Relaxed structures from a DFT study of these cases:
- tetrakis(tert-butoxo)hafnium adsorbed on a full inhibitor layer of bis(dimethylamino)dimethylsilane (bound by SiMe2(NMe2)2 + H* → SiC4H12N* + C2H7N; 1.7 per nm²) on amorphous HfO2 with 6.7 OH per nm²
- the reaction O-H* + Hf(OtBu)4 → O-Hf(OtBu)3* + tBuOH (Hf(OtBu)4 = tetrakis(tert-butoxo)hafnium) at a full inhibitor layer of bis(dimethylamino)dimethylsilane (bound by SiMe2(NMe2)2 + H* → SiC4H12N* + C2H7N; 1.7 per nm²) on amorphous HfO2 with 6.7 OH per nm²
- the reaction O-[C4H12NSi]* + Hf(OtBu)4 → O-Hf(OtBu)3* + [C4H12NSi]OtBu (Hf(OtBu)4 = tetrakis(tert-butoxo)hafnium) at a full inhibitor layer of bis(dimethylamino)dimethylsilane (bound by SiMe2(NMe2)2 + H* → SiC4H12N* + C2H7N; 1.7 per nm²) on amorphous HfO2 with 6.7 OH per nm²
- tetrakis(tert-butoxo)hafnium adsorbed on a full inhibitor layer of bis(dimethylamino)dimethylsilane (bound by SiMe2(NMe2)2 + H* → SiC4H12N* + C2H7N; 1.7 per nm²), less one molecule per cell, on amorphous HfO2 with 6.7 OH per nm²
- the reaction O-H* + Hf(OtBu)4 → O-Hf(OtBu)3* + tBuOH (Hf(OtBu)4 = tetrakis(tert-butoxo)hafnium) at a full inhibitor layer of bis(dimethylamino)dimethylsilane (bound by SiMe2(NMe2)2 + H* → SiC4H12N* + C2H7N; 1.7 per nm²), less one molecule per cell, on amorphous HfO2 with 6.7 OH per nm²
- the reaction O-[C4H12NSi]* + Hf(OtBu)4 → O-Hf(OtBu)3* + [C4H12NSi]OtBu (Hf(OtBu)4 = tetrakis(tert-butoxo)hafnium) at a full inhibitor layer of bis(dimethylamino)dimethylsilane (bound by SiMe2(NMe2)2 + H* → SiC4H12N* + C2H7N; 1.7 per nm²), less one molecule per cell, on amorphous HfO2 with 6.7 OH per nm²

They can include metastable forms and reference structures, such as a clean host or a free molecule. Learned potentials proposed many of the starting structures, and made any amorphous part.

A slab (C24H72Hf29N2O67Si2), relaxed in r2SCAN+rVV10 with the first 49 atoms held:
196
Lattice="11.0452 0 0 -0.3012 10.8186 0 0 0 35" pbc="T T F"
H 3.936 6.808 6
O 4.147 7.473 6.655
H 0.503 1.544 7.021
H 2.618 3.776 7.005
O 1.034 0.885 7.479
O 1.971 3.436 7.627
H 6.892 8.544 7.691
O 1.544 9.102 7.869
O 9.528 8.735 8.066
Hf 3.057 7.979 8.209
H 4.377 10.627 8.22
O 2.018 6.307 8.3
O 4.565 9.685 8.311
O 6.901 8.257 8.61
Hf -0.088 9.996 8.559
O 10.165 4.413 8.75
Hf 2.333 1.742 8.914
O 4.261 1.958 8.916
Hf 1.026 4.792 8.981
H 6.879 6.044 8.958
O 9.872 0.572 9.287
O 6.962 5.309 9.578
O 7.571 2.533 9.751
Hf 8.725 8.243 9.782
O 1.72 0.124 9.932
Hf 5.617 9.168 10.042
O 1.548 3.061 10.13
Hf 8.717 4.309 10.109
O 3.958 7.954 10.117
Hf 5.618 2.347 10.356
O 9.403 6.454 10.389
O 10.53 9.066 10.431
O 5.564 0.263 10.567
Hf 8.797 1.012 10.78
O 7.66 9.826 10.836
O 0.983 5.385 10.872
O 5.046 4.194 10.951
O 6.887 7.56 10.973
O 9.74 2.813 11.216
Hf 6.206 5.764 11.69
O 1.466 8.172 11.661
Hf 0.733 10.249 11.7
Hf -0.152 6.857 11.828
Hf 0.517 3.438 11.92
O 7.726 4.499 11.956
O 4.279 2.079 12.061
O 6.846 1.814 12.203
Hf 3.387 7.977 12.179
O 5.192 9.052 12.168
O 9.966 0.172 12.264
O 4.181 6.12 12.343
O 0.995 1.487 12.351
O 2.788 10.184 12.548
Hf 5.155 0.299 12.632
O 10.292 5.039 12.6
Hf 7.385 8.7 12.74
Hf 4.041 3.969 12.814
O 9.41 8.104 12.793
O 2.076 3.965 13.144
O 6.751 6.896 13.468
O 6.699 10.464 13.484
Hf 7.493 3.145 13.593
O 5.808 4.296 13.609
O 0.455 9.91 13.732
O 0.383 6.877 13.918
Hf 10.793 1.065 13.994
O -0.058 3.156 14.218
O 3.015 8.122 14.241
O 8.869 1.741 14.27
O 4.446 0.1 14.525
Hf 10.238 5.158 14.586
Hf 10.16 8.605 14.747
O 8.293 4.714 14.821
O 7.942 8.772 14.842
Hf 2.257 10.089 14.762
H 5.791 4.925 14.911
O 3.878 2.811 14.964
Hf 7.908 0.15 15.136
O 1.569 1.222 15.088
O 6.561 1.885 15.051
Hf 1.879 3.324 15.112
O 3.224 5.231 15.05
Hf 7.447 6.72 15.374
Hf 1.932 6.808 15.364
O 9.626 10.526 15.397
O 9.482 6.85 15.632
O 0.763 5.04 15.827
O 5.867 5.386 15.831
O 0.999 8.632 15.861
Hf 4.891 1.413 16
O 6.223 10.778 16.696
Hf 4.192 4.825 16.839
O 3.126 10.743 16.768
O 6.73 7.644 17.012
H 6.12 9.854 16.985
O 2.455 3.567 17.179
O 2.956 6.595 17.176
O 5.058 2.946 17.407
H 1.735 4.083 17.565
H 7.616 4.653 17.569
H 6.131 7.149 17.587
H 0.148 10.034 17.742
H 8.265 3.029 17.765
H 3.024 7.377 17.78
H 0.763 0.938 17.928
H 5.75 3.056 18.147
C 7.956 3.929 18.31
Si 2.519 10.518 18.28
C 0.685 10.769 18.343
O 5.022 5.517 18.554
H 5.011 9.278 18.719
H 8.833 4.328 18.836
N 2.94 8.89 18.849
H 9.023 9.959 18.843
H 3.38 1.947 19.106
H 7.407 10.618 19.13
N 6.86 3.605 19.228
H 0.495 4.299 19.153
H 7.676 8.881 19.236
H 1.008 8.181 19.296
C 3.626 0.934 19.432
H 4.588 7.73 19.449
C 4.3 8.783 19.382
C 8.119 9.855 19.448
H 0.303 10.746 19.368
H 4.716 0.854 19.471
H 7.685 6.671 19.61
H 7.779 1.785 19.728
Si 5.902 4.973 19.8
H 1.931 5.11 19.817
C 1.988 8.272 19.768
H 1.769 3.347 19.941
C 1.223 4.292 19.971
H 2.335 7.265 20.024
C 7.283 2.623 20.219
H 3.241 0.797 20.448
H 9.978 5.685 20.445
C 7.04 6.305 20.413
H 4.397 9.238 20.38
H 1.872 8.831 20.713
H 6.422 2.243 20.771
H 6.476 7.157 20.797
H 10.327 8.96 20.813
H 8.007 3.041 20.935
H 4.236 3.485 20.89
C 8.45 10.009 20.928
O 9.406 0.44 21.115
C 4.823 4.359 21.184
H 7.676 5.934 21.221
H 0.247 6.576 21.221
C 0.471 4.424 21.289
C 10.665 5.686 21.293
H 8.956 7.926 21.252
O 10.657 3.3 21.398
C 9.4 8.911 21.388
H 6.505 10.806 21.445
H 4.122 5.15 21.46
H 6.651 9.059 21.687
C 7.179 10.01 21.772
H 5.397 4.103 22.078
H 10.08 5.75 22.213
Hf 10.324 1.632 22.32
H 9.646 9.039 22.446
H 2.048 3.534 22.479
C 1.424 4.431 22.481
H 2.077 5.305 22.459
H 3.081 10.69 22.573
H 7.424 10.177 22.824
O 0.922 0.83 22.94
H 3.439 1.546 23.148
H 7.988 4.22 23.057
H 6.629 2.074 23.275
C 3.234 0.515 23.443
H 0.849 4.456 23.411
H 1.292 9.135 23.369
O 9.188 1.994 23.83
C 1.803 0.385 23.958
C 8.225 4.164 24.122
H 3.954 0.226 24.212
C 6.86 2.074 24.343
H 9.211 4.608 24.277
C 1.177 9.746 24.267
C 8.226 2.709 24.584
H 0.145 9.657 24.617
H 6.854 1.041 24.694
H 7.488 4.751 24.674
H 6.078 2.626 24.867
H 1.844 2.295 24.971
H 1.839 9.355 25.043
C 1.588 1.257 25.192
H 0.539 1.218 25.494
H 2.203 0.918 26.028
C 8.616 2.614 26.055
H 9.604 3.053 26.21
H 8.65 1.568 26.364
H 7.897 3.141 26.685

A slab (C24H72Hf29N2O67Si2), relaxed in r2SCAN+rVV10 with the first 49 atoms held:
196
Lattice="11.0452 0 0 -0.3012 10.8186 0 0 0 35" pbc="T T F"
H 3.936 6.808 6
O 4.147 7.473 6.655
H 0.503 1.544 7.021
H 2.618 3.776 7.005
O 1.034 0.885 7.479
O 1.971 3.436 7.627
H 6.892 8.544 7.691
O 1.544 9.102 7.869
O 9.528 8.735 8.066
Hf 3.057 7.979 8.209
H 4.377 10.627 8.22
O 2.018 6.307 8.3
O 4.565 9.685 8.311
O 6.901 8.257 8.61
Hf -0.088 9.996 8.559
O 10.165 4.413 8.75
Hf 2.333 1.742 8.914
O 4.261 1.958 8.916
Hf 1.026 4.792 8.981
H 6.879 6.044 8.958
O 9.872 0.572 9.287
O 6.962 5.309 9.578
O 7.571 2.533 9.751
Hf 8.725 8.243 9.782
O 1.72 0.124 9.932
Hf 5.617 9.168 10.042
O 1.548 3.061 10.13
Hf 8.717 4.309 10.109
O 3.958 7.954 10.117
Hf 5.618 2.347 10.356
O 9.403 6.454 10.389
O 10.53 9.066 10.431
O 5.564 0.263 10.567
Hf 8.797 1.012 10.78
O 7.66 9.826 10.836
O 0.983 5.385 10.872
O 5.046 4.194 10.951
O 6.887 7.56 10.973
O 9.74 2.813 11.216
Hf 6.206 5.764 11.69
O 1.466 8.172 11.661
Hf 0.733 10.249 11.7
Hf -0.152 6.857 11.828
Hf 0.517 3.438 11.92
O 7.726 4.499 11.956
O 4.279 2.079 12.061
O 6.846 1.814 12.203
Hf 3.387 7.977 12.179
O 5.192 9.052 12.168
O 9.968 0.175 12.263
O 4.182 6.122 12.347
O 0.998 1.49 12.354
O 2.785 10.185 12.549
Hf 5.159 0.3 12.63
O 10.29 5.04 12.6
Hf 7.384 8.699 12.742
Hf 4.04 3.963 12.819
O 9.408 8.104 12.793
O 2.072 3.986 13.146
O 6.752 6.896 13.47
O 6.701 10.466 13.484
Hf 7.493 3.149 13.592
O 5.809 4.3 13.608
O 0.453 9.911 13.732
O 0.381 6.88 13.919
Hf 10.793 1.066 13.996
O -0.057 3.157 14.219
O 3.012 8.121 14.241
O 8.867 1.741 14.273
O 4.454 0.084 14.522
Hf 10.236 5.16 14.585
Hf 10.157 8.605 14.748
O 8.292 4.711 14.827
O 7.941 8.774 14.844
Hf 2.258 10.087 14.757
O 3.865 2.793 14.908
H 5.785 4.922 14.922
O 6.557 1.891 15.045
Hf 7.905 0.151 15.139
O 1.569 1.223 15.088
Hf 1.882 3.326 15.109
O 3.232 5.238 15.072
Hf 7.442 6.72 15.38
Hf 1.928 6.811 15.367
O 9.624 10.528 15.4
O 9.479 6.85 15.63
O 0.761 5.045 15.824
O 5.867 5.381 15.84
O 0.997 8.636 15.865
Hf 4.881 1.423 15.979
O 6.233 10.809 16.719
O 3.137 10.746 16.759
Hf 4.187 4.861 16.868
O 6.731 7.645 17.017
H 6.115 9.894 17.027
O 2.444 3.593 17.184
O 2.945 6.616 17.192
O 4.999 2.955 17.387
H 1.716 4.128 17.53
H 7.636 4.35 17.492
H 6.158 7.141 17.611
H 0.092 10.385 17.566
H 8.147 2.694 17.79
H 2.949 7.413 17.787
H 0.922 1.215 17.895
C 0.987 0.179 18.244
H 5.683 3.037 18.15
C 7.912 3.646 18.281
Si 2.483 10.549 18.253
O 5.1 5.531 18.554
H 8.817 4.009 18.785
N 2.742 8.891 18.828
H 4.844 9.085 18.908
H 0.724 8.317 19.01
H 8.181 10.53 19.049
H 9.504 9.361 19.119
H 0.549 0.134 19.243
H 3.448 1.915 19.194
N 6.786 3.463 19.203
H 0.571 4.583 19.232
H 7.828 8.802 19.175
H 4.746 0.744 19.446
C 3.661 0.875 19.449
H 7.962 6.456 19.415
C 4.025 8.682 19.511
C 8.508 9.59 19.502
H 7.351 1.5 19.649
H 4.211 7.61 19.634
C 1.637 8.326 19.607
Si 6.009 4.956 19.766
H 2.09 5.194 19.913
H 1.864 7.292 19.879
H 1.727 3.462 19.986
C 1.291 4.462 20.047
C 7.046 2.41 20.175
C 7.351 6.133 20.261
H 3.309 0.687 20.47
H 1.442 8.871 20.545
H 4.063 9.159 20.5
H 6.142 2.187 20.741
H 9.945 3.453 20.723
H 6.957 7.032 20.736
H 7.842 2.671 20.885
H 9.401 0.978 21.026
H 4.201 3.753 20.963
H 8.021 5.649 20.981
C 8.545 9.697 21.024
C 4.936 4.519 21.222
H 10.46 10.673 21.187
H 6.66 10.758 21.224
O -0.157 5.887 21.303
H 6.511 9.001 21.3
C 0.56 4.664 21.371
C 9.724 0.039 21.476
H 4.382 5.411 21.527
O 9.106 8.505 21.543
C 10.612 3.528 21.584
C 7.135 9.847 21.593
H 0.085 2.574 21.7
H 5.504 4.174 22.088
H 2.191 5.597 22.435
H 10.01 3.713 22.477
C 1.537 4.729 22.543
Hf 10.222 7.275 22.496
H 9.69 0.142 22.564
H 2.157 3.832 22.6
H 2.733 9.672 22.554
H 7.17 9.89 22.684
H 3.255 8.023 22.932
H 6.669 6.806 23.235
H 7.585 4.439 23.289
O 0.66 8.194 23.297
C 2.913 8.965 23.367
H 0.985 4.826 23.483
O 9.206 6.41 23.881
H 0.89 10.75 23.866
H 3.708 9.363 24.002
C 1.63 8.744 24.164
C 6.904 6.91 24.296
C 7.785 4.561 24.356
H 7.143 7.958 24.491
H 8.637 3.932 24.62
C 8.092 6.024 24.662
C 1.094 10.07 24.696
H 6.912 4.217 24.915
H 6.019 6.641 24.878
H 2.247 6.814 24.911
H 0.163 9.904 25.242
C 1.869 7.759 25.305
H 1.812 10.545 25.367
H 0.932 7.564 25.832
H 2.596 8.155 26.019
C 8.465 6.197 26.132
H 8.709 7.241 26.336
H 9.337 5.585 26.369
H 7.641 5.898 26.783

A slab (C24H72Hf29N2O67Si2), relaxed in r2SCAN+rVV10 with the first 49 atoms held:
196
Lattice="11.0452 0 0 -0.3012 10.8186 0 0 0 35" pbc="T T F"
H 3.936 6.808 6
O 4.147 7.473 6.655
H 0.503 1.544 7.021
H 2.618 3.776 7.005
O 1.034 0.885 7.479
O 1.971 3.436 7.627
H 6.892 8.544 7.691
O 1.544 9.102 7.869
O 9.528 8.735 8.066
Hf 3.057 7.979 8.209
H 4.377 10.627 8.22
O 2.018 6.307 8.3
O 4.565 9.685 8.311
O 6.901 8.257 8.61
Hf -0.088 9.996 8.559
O 10.165 4.413 8.75
Hf 2.333 1.742 8.914
O 4.261 1.958 8.916
Hf 1.026 4.792 8.981
H 6.879 6.044 8.958
O 9.872 0.572 9.287
O 6.962 5.309 9.578
O 7.571 2.533 9.751
Hf 8.725 8.243 9.782
O 1.72 0.124 9.932
Hf 5.617 9.168 10.042
O 1.548 3.061 10.13
Hf 8.717 4.309 10.109
O 3.958 7.954 10.117
Hf 5.618 2.347 10.356
O 9.403 6.454 10.389
O 10.53 9.066 10.431
O 5.564 0.263 10.567
Hf 8.797 1.012 10.78
O 7.66 9.826 10.836
O 0.983 5.385 10.872
O 5.046 4.194 10.951
O 6.887 7.56 10.973
O 9.74 2.813 11.216
Hf 6.206 5.764 11.69
O 1.466 8.172 11.661
Hf 0.733 10.249 11.7
Hf -0.152 6.857 11.828
Hf 0.517 3.438 11.92
O 7.726 4.499 11.956
O 4.279 2.079 12.061
O 6.846 1.814 12.203
Hf 3.387 7.977 12.179
O 5.192 9.052 12.168
O 9.965 0.17 12.264
O 4.182 6.118 12.344
O 0.993 1.485 12.351
O 2.788 10.181 12.545
Hf 5.154 0.299 12.63
O 10.293 5.038 12.599
Hf 7.385 8.702 12.741
Hf 4.041 3.975 12.815
O 9.407 8.1 12.791
O 2.079 3.95 13.143
O 6.75 6.893 13.469
O 6.695 10.464 13.486
Hf 7.494 3.141 13.596
O 5.808 4.29 13.614
O 0.456 9.908 13.733
O 0.379 6.881 13.915
Hf 10.794 1.063 13.995
O -0.06 3.155 14.221
O 3.021 8.123 14.239
O 8.87 1.735 14.264
O 4.436 0.113 14.519
Hf 10.236 5.159 14.584
Hf 10.159 8.601 14.748
O 8.292 4.708 14.821
O 7.948 8.772 14.837
Hf 2.255 10.086 14.764
H 5.804 4.9 14.929
O 3.883 2.821 15.011
O 3.23 5.223 15.034
Hf 7.912 0.145 15.137
O 1.573 1.218 15.089
O 6.568 1.885 15.065
Hf 1.878 3.322 15.116
Hf 7.437 6.711 15.37
Hf 1.941 6.803 15.357
O 9.63 10.525 15.401
O 9.473 6.847 15.634
O 0.766 5.05 15.81
O 5.883 5.355 15.852
O 1.003 8.625 15.863
Hf 4.901 1.395 16.011
O 6.225 10.752 16.692
Hf 4.187 4.787 16.833
O 3.145 10.715 16.768
O 6.679 7.678 16.968
H 6.124 9.818 16.956
O 2.404 3.595 17.19
O 2.972 6.579 17.159
O 4.99 2.9 17.443
H 1.693 4.154 17.534
H 6.089 7.18 17.549
H 7.597 4.095 17.7
H 3.077 7.369 17.751
H 0.21 9.989 17.842
H 0.846 0.893 17.965
H 7.846 2.392 18.088
H 5.532 2.971 18.302
Si 2.597 10.465 18.297
H 10.826 4.263 18.437
C 0.768 10.736 18.408
C 7.753 3.394 18.525
O 5.001 5.463 18.562
H 0.63 5.775 18.804
N 3.023 8.828 18.832
H 5.1 9.219 18.761
H 9.061 10.099 18.806
H 8.687 3.628 19.042
H 7.846 6.462 19.104
H 3.5 1.864 19.235
C -0.108 5.061 19.175
H 1.076 8.136 19.236
H 7.782 8.93 19.163
H 7.424 10.659 19.165
H 9.98 5.577 19.257
H 4.861 0.753 19.4
N 6.605 3.422 19.444
H 4.655 7.653 19.44
C 4.372 8.708 19.393
C 8.179 9.913 19.423
H 0.413 10.748 19.442
C 3.772 0.83 19.452
H 1.696 3.061 19.643
C 2.061 8.156 19.703
Si 5.939 5.018 19.805
H 2.382 7.121 19.86
C 7.335 6.224 20.039
H 2.444 4.611 20.054
H 7.161 1.548 20.194
C 1.715 3.865 20.381
H 4.443 9.133 20.406
H 3.476 0.61 20.483
C 0.326 4.472 20.514
H 6.96 7.163 20.452
C 6.825 2.517 20.564
H 8.069 5.819 20.742
H 1.971 8.628 20.694
H 10.491 9.092 20.682
O 10.463 3.434 20.874
C 8.548 10.003 20.901
O 9.423 0.459 21.139
H 5.905 2.371 21.132
H 9.198 7.941 21.05
H 7.602 2.885 21.253
H 2.042 3.447 21.335
C 9.58 8.94 21.262
H 4.285 4.045 21.403
C 4.979 4.886 21.397
H 0.944 6.371 21.383
H 4.392 5.797 21.546
H 6.568 10.622 21.539
C 0.293 5.526 21.616
H 10.322 5.901 21.747
H 6.854 8.882 21.676
C 7.314 9.866 21.791
Hf 10.262 1.916 22.072
H 5.647 4.778 22.256
H 9.832 9.001 22.324
H 2.372 10.271 22.276
H 3.547 1.791 22.527
H 0.625 5.087 22.562
O 0.943 1.387 22.735
H 7.595 9.994 22.839
H 7.905 4.638 22.985
H 1.088 9.674 23.337
C 1.975 10.309 23.292
C 3.145 1.828 23.542
H 6.546 2.532 23.45
O 9.194 2.434 23.582
C 1.917 0.928 23.656
H 2.88 2.863 23.77
C 8.27 4.591 24.014
H 9.258 5.054 24.044
H 2.729 9.908 23.973
H 3.927 1.509 24.234
C 6.974 2.484 24.452
C 8.353 3.139 24.474
H 7.594 5.169 24.648
H 7.055 1.434 24.742
H 0.427 0.381 25.12
C 1.326 0.998 25.06
H 6.294 2.987 25.143
H 1.05 2.026 25.3
H 2.041 0.645 25.805
C 8.965 3.052 25.869
H 9.959 3.503 25.87
H 9.059 2.009 26.174
H 8.345 3.576 26.599

A slab (C8H36Hf28N2O63Si2), relaxed in r2SCAN+rVV10 with the first 49 atoms held:
139
Lattice="11.0452 0 0 -0.3012 10.8186 0 0 0 30" pbc="T T F"
H 3.936 6.808 6
O 4.147 7.473 6.655
H 0.503 1.544 7.021
H 2.618 3.776 7.005
O 1.034 0.885 7.479
O 1.971 3.436 7.627
H 6.892 8.544 7.691
O 1.544 9.102 7.87
O 9.528 8.735 8.066
Hf 3.057 7.979 8.209
H 4.377 10.627 8.22
O 2.018 6.307 8.3
O 4.565 9.685 8.312
O 6.901 8.257 8.61
Hf -0.088 9.996 8.559
O 10.165 4.413 8.75
Hf 2.333 1.742 8.914
O 4.261 1.958 8.916
Hf 1.026 4.792 8.981
H 6.879 6.044 8.958
O 9.872 0.572 9.287
O 6.962 5.309 9.578
O 7.571 2.533 9.751
Hf 8.725 8.243 9.782
O 1.72 0.124 9.932
Hf 5.617 9.168 10.042
O 1.548 3.061 10.13
Hf 8.717 4.309 10.109
O 3.958 7.954 10.117
Hf 5.618 2.347 10.356
O 9.403 6.454 10.389
O 10.53 9.066 10.431
O 5.564 0.263 10.567
Hf 8.797 1.012 10.78
O 7.66 9.826 10.836
O 0.983 5.385 10.872
O 5.046 4.194 10.951
O 6.887 7.56 10.973
O 9.74 2.813 11.216
Hf 6.206 5.764 11.69
O 1.466 8.172 11.661
Hf 0.733 10.249 11.7
Hf -0.152 6.857 11.828
Hf 0.517 3.438 11.92
O 7.726 4.499 11.956
O 4.279 2.079 12.061
O 6.846 1.814 12.203
Hf 3.387 7.977 12.179
O 5.192 9.052 12.168
O 9.965 0.17 12.264
O 0.992 1.486 12.35
O 4.178 6.117 12.341
O 2.791 10.183 12.547
Hf 5.15 0.298 12.633
O 10.293 5.037 12.598
Hf 7.384 8.702 12.739
Hf 4.037 3.976 12.807
O 9.409 8.102 12.789
O 2.078 3.945 13.151
O 6.748 6.895 13.464
O 6.693 10.464 13.484
Hf 7.491 3.14 13.598
O 5.802 4.284 13.609
O 0.458 9.91 13.731
O 0.385 6.875 13.913
Hf 10.794 1.065 13.995
O -0.059 3.156 14.226
O 3.022 8.122 14.239
O 8.867 1.737 14.268
O 4.44 0.113 14.53
Hf 10.237 5.157 14.584
Hf 10.162 8.601 14.742
O 8.292 4.711 14.814
O 7.946 8.771 14.834
Hf 2.256 10.088 14.765
H 5.792 4.915 14.908
O 3.88 2.815 15.034
O 3.227 5.22 15.042
Hf 7.909 0.144 15.135
O 1.57 1.221 15.089
O 6.563 1.882 15.069
Hf 1.881 3.326 15.129
Hf 7.441 6.719 15.369
Hf 1.942 6.803 15.359
O 9.628 10.523 15.394
O 9.478 6.848 15.626
O 0.763 5.047 15.824
O 5.872 5.374 15.826
O 1.003 8.625 15.856
Hf 4.899 1.394 16.027
O 6.234 10.752 16.703
Hf 4.201 4.804 16.841
O 3.116 10.72 16.776
O 6.701 7.663 16.982
H 6.135 9.822 16.976
O 2.422 3.608 17.214
O 2.972 6.582 17.164
O 5.045 2.921 17.451
H 1.708 4.17 17.543
H 7.608 4.582 17.527
H 6.117 7.162 17.568
H 0.108 9.977 17.722
H 8.236 2.959 17.752
H 3.017 7.371 17.766
H 0.731 0.881 17.87
H 5.733 3.042 18.186
C 7.962 3.878 18.282
Si 2.481 10.47 18.275
C 0.642 10.722 18.309
O 5.083 5.509 18.525
H 4.96 9.201 18.741
H 8.864 4.285 18.758
N 2.884 8.835 18.831
H 3.246 1.887 19.205
N 6.896 3.601 19.247
H 0.922 8.193 19.248
H 0.257 10.717 19.332
C 4.233 8.711 19.391
C 3.562 0.873 19.459
H 4.655 0.856 19.454
H 7.71 6.767 19.464
H 4.509 7.655 19.455
H 7.682 1.71 19.703
C 1.907 8.195 19.715
Si 5.978 5.018 19.784
H 2.201 7.154 19.892
C 7.318 2.602 20.223
C 7.151 6.367 20.313
H 4.315 9.156 20.393
H 3.233 0.657 20.481
H 1.832 8.688 20.697
H 6.613 7.2 20.772
H 6.479 2.308 20.853
H 8.13 2.964 20.871
H 4.288 3.607 20.92
H 7.87 5.995 21.049
C 4.889 4.478 21.193
H 4.199 5.289 21.439
H 5.451 4.236 22.098

A slab (C8H36Hf28N2O63Si2), relaxed in r2SCAN+rVV10 with the first 49 atoms held:
139
Lattice="11.0452 0 0 -0.3012 10.8186 0 0 0 30" pbc="T T F"
H 3.936 6.808 6
O 4.147 7.473 6.655
H 0.503 1.544 7.021
H 2.618 3.776 7.005
O 1.034 0.885 7.479
O 1.971 3.436 7.627
H 6.892 8.544 7.691
O 1.544 9.102 7.87
O 9.528 8.735 8.066
Hf 3.057 7.979 8.209
H 4.377 10.627 8.22
O 2.018 6.307 8.3
O 4.565 9.685 8.312
O 6.901 8.257 8.61
Hf -0.088 9.996 8.559
O 10.165 4.413 8.75
Hf 2.333 1.742 8.914
O 4.261 1.958 8.916
Hf 1.026 4.792 8.981
H 6.879 6.044 8.958
O 9.872 0.572 9.287
O 6.962 5.309 9.578
O 7.571 2.533 9.751
Hf 8.725 8.243 9.782
O 1.72 0.124 9.932
Hf 5.617 9.168 10.042
O 1.548 3.061 10.13
Hf 8.717 4.309 10.109
O 3.958 7.954 10.117
Hf 5.618 2.347 10.356
O 9.403 6.454 10.389
O 10.53 9.066 10.431
O 5.564 0.263 10.567
Hf 8.797 1.012 10.78
O 7.66 9.826 10.836
O 0.983 5.385 10.872
O 5.046 4.194 10.951
O 6.887 7.56 10.973
O 9.74 2.813 11.216
Hf 6.206 5.764 11.69
O 1.466 8.172 11.661
Hf 0.733 10.249 11.7
Hf -0.152 6.857 11.828
Hf 0.517 3.438 11.92
O 7.726 4.499 11.956
O 4.279 2.079 12.061
O 6.846 1.814 12.203
Hf 3.387 7.977 12.179
O 5.192 9.052 12.168
O 9.965 0.172 12.265
O 4.178 6.118 12.343
O 0.994 1.487 12.352
O 2.789 10.185 12.548
Hf 5.151 0.298 12.633
O 10.292 5.038 12.599
Hf 7.384 8.703 12.738
Hf 4.038 3.971 12.813
O 9.409 8.101 12.79
O 2.075 3.958 13.151
O 6.75 6.896 13.464
O 6.694 10.465 13.483
Hf 7.491 3.143 13.595
O 5.804 4.29 13.609
O 0.457 9.911 13.731
O 0.384 6.876 13.915
Hf 10.794 1.066 13.996
O -0.058 3.157 14.227
O 3.02 8.122 14.239
O 8.867 1.74 14.271
O 4.445 0.099 14.53
Hf 10.237 5.158 14.584
Hf 10.16 8.603 14.743
O 8.292 4.713 14.817
O 7.945 8.774 14.833
Hf 2.255 10.087 14.765
H 5.788 4.919 14.913
O 3.874 2.803 14.991
Hf 7.908 0.147 15.134
O 1.568 1.221 15.092
O 6.559 1.885 15.06
Hf 1.882 3.326 15.124
O 3.23 5.224 15.053
Hf 7.441 6.721 15.368
Hf 1.94 6.805 15.361
O 9.627 10.525 15.395
O 9.478 6.85 15.627
O 0.763 5.048 15.826
O 5.871 5.378 15.832
O 1.003 8.627 15.858
Hf 4.892 1.402 16.012
O 6.236 10.77 16.707
O 3.117 10.727 16.775
Hf 4.198 4.826 16.853
O 6.71 7.671 16.983
H 6.135 9.841 16.984
O 2.43 3.607 17.209
O 2.969 6.597 17.171
O 5.033 2.934 17.429
H 1.71 4.166 17.532
H 7.649 4.585 17.532
H 6.13 7.174 17.575
H 8.169 2.914 17.666
H 0.115 9.985 17.733
H 3.011 7.392 17.769
H 0.736 0.889 17.884
H 5.726 3.056 18.162
C 7.964 3.822 18.245
Si 2.489 10.479 18.277
C 0.652 10.729 18.321
O 5.093 5.514 18.536
H 8.897 4.144 18.727
H 4.973 9.211 18.717
N 2.898 8.844 18.832
H 3.267 1.896 19.206
N 6.895 3.574 19.214
H 0.942 8.201 19.271
H 0.272 10.722 19.346
H 4.676 0.857 19.431
H 7.771 6.72 19.385
H 4.532 7.667 19.442
C 4.253 8.722 19.377
C 3.583 0.88 19.454
H 7.484 1.594 19.581
C 1.931 8.207 19.729
Si 6.018 5.009 19.771
H 2.229 7.169 19.908
C 7.256 2.508 20.141
C 7.222 6.347 20.253
H 4.346 9.171 20.377
H 3.271 0.663 20.481
H 8.142 2.758 20.742
H 6.703 7.2 20.699
H 1.864 8.706 20.708
H 6.429 2.294 20.816
H 4.327 3.634 20.945
H 7.947 5.982 20.986
C 4.954 4.49 21.207
H 4.288 5.316 21.47
H 5.53 4.234 22.098
